Relaxed structures: P4/mmm CoPt(100) on F-43m ZnS(110)

2 cells of CoPt(100) on 1 of ZnS(110), with [001] along [1-10]; the film is strained by +2.3% and +0.5% in the plane and −1.6% along its normal. The learned potential PET-MAD placed the film on the substrate, for up to three pairs of terminations. DFT then relaxed up to 6 Å on each side of the interface, with the rest of the substrate held and the rest of the film rigid, and the same atoms of each slab alone.

The interface (10 Co, 10 Pt, 10 S and 10 Zn atoms), relaxed in r2SCAN+rVV10:
40
Lattice="3.7975 0 0 0 5.3705 0 0 0 44.8" pbc="T T F"
S 3.796 4.121 7.085
Zn 1.896 3.067 7.65
Zn 0.002 5.366 9.025
S 1.9 1.343 9.127
Zn 1.9 2.696 11.033
S 0.001 4.047 10.984
Zn 0 0 12.904
S 1.899 1.343 12.904
Zn 1.899 2.685 14.803
S 0 4.028 14.803
Zn 0 0 16.701
S 1.899 1.343 16.701
Zn 1.899 2.685 18.6
S 0 4.028 18.6
S 1.903 1.306 20.459
Zn 0.004 5.356 20.516
Zn 1.906 2.661 22.308
S 0.008 3.992 22.401
S 1.915 1.428 24.274
Zn 0.009 4.669 24.617
Co 1.908 2.908 25.931
Co 1.908 0.153 26.005
Pt 0.009 1.515 27.202
Pt 0.009 4.179 27.152
Co 1.908 0.192 28.518
Co 1.908 2.873 28.534
Pt 0.009 1.566 29.841
Pt 0.009 4.254 29.824
Co 1.908 0.231 31.161
Co 1.908 2.916 31.161
Pt 0.009 1.573 32.476
Pt 0.009 4.258 32.476
Co 1.908 0.231 33.792
Co 1.908 2.916 33.792
Pt 0.009 1.573 35.107
Pt 0.009 4.258 35.107
Co 1.908 0.231 36.422
Co 1.908 2.916 36.422
Pt 0.009 1.573 37.737
Pt 0.009 4.258 37.737

The strained slab of P4/mmm CoPt(100) alone (10 Co and 10 Pt atoms), relaxed in r2SCAN+rVV10:
20
Lattice="3.7975 0 0 0 5.3705 0 0 0 25.6" pbc="T T F"
Co 1.907 0.183 7.122
Co 1.907 2.868 7.122
Pt 0.008 1.523 8.117
Pt 0.008 4.208 8.117
Co 1.907 0.187 9.558
Co 1.907 2.872 9.558
Pt 0.008 1.518 10.824
Pt 0.008 4.203 10.824
Co 1.907 0.191 12.142
Co 1.907 2.877 12.142
Pt 0.008 1.534 13.458
Pt 0.008 4.219 13.458
Co 1.907 0.191 14.773
Co 1.907 2.877 14.773
Pt 0.008 1.534 16.088
Pt 0.008 4.219 16.088
Co 1.907 0.191 17.403
Co 1.907 2.877 17.403
Pt 0.008 1.534 18.718
Pt 0.008 4.219 18.718

The interface (10 Co, 10 Pt, 10 S and 10 Zn atoms), relaxed in r2SCAN+rVV10:
40
Lattice="3.7975 0 0 0 5.3705 0 0 0 44.8" pbc="T T F"
S 3.796 4.121 6.957
Zn 1.896 3.067 7.522
Zn 0.002 5.366 8.897
S 1.9 1.343 8.999
Zn 1.9 2.696 10.905
S 0.001 4.047 10.856
Zn 0 0 12.776
S 1.899 1.343 12.776
Zn 1.899 2.685 14.674
S 0 4.028 14.674
Zn 0 0 16.573
S 1.899 1.343 16.573
Zn 1.899 2.685 18.472
S 0 4.028 18.472
S 1.9 1.321 20.338
Zn 0.001 5.362 20.381
Zn 1.902 2.72 22.164
S 0.003 4.021 22.278
S 1.907 1.352 24.055
Zn 0.007 5.132 24.331
Pt 1.904 2.65 25.978
Pt 1.904 5.319 26.04
Co 0.005 1.337 27.378
Co 0.005 3.982 27.352
Pt 1.904 2.673 28.635
Pt 1.904 5.338 28.659
Co 0.005 1.325 29.949
Co 0.005 4 29.981
Pt 1.904 2.66 31.289
Pt 1.904 5.345 31.289
Co 0.005 1.317 32.604
Co 0.005 4.003 32.604
Pt 1.904 2.66 33.92
Pt 1.904 5.345 33.92
Co 0.005 1.317 35.235
Co 0.005 4.003 35.235
Pt 1.904 2.66 36.55
Pt 1.904 5.345 36.55
Co 0.005 1.317 37.865
Co 0.005 4.003 37.865

The strained slab of P4/mmm CoPt(100) alone (10 Co and 10 Pt atoms), relaxed in r2SCAN+rVV10:
20
Lattice="3.7975 0 0 0 5.3705 0 0 0 25.6" pbc="T T F"
Pt 1.904 2.651 6.902
Pt 1.904 5.336 6.902
Co 0.005 1.308 8.185
Co 0.005 3.993 8.185
Pt 1.904 2.65 9.521
Pt 1.904 5.335 9.521
Co 0.005 1.306 10.862
Co 0.005 3.991 10.862
Pt 1.904 2.65 12.142
Pt 1.904 5.336 12.142
Co 0.005 1.308 13.458
Co 0.005 3.993 13.458
Pt 1.904 2.65 14.773
Pt 1.904 5.336 14.773
Co 0.005 1.308 16.088
Co 0.005 3.993 16.088
Pt 1.904 2.65 17.403
Pt 1.904 5.336 17.403
Co 0.005 1.308 18.718
Co 0.005 3.993 18.718
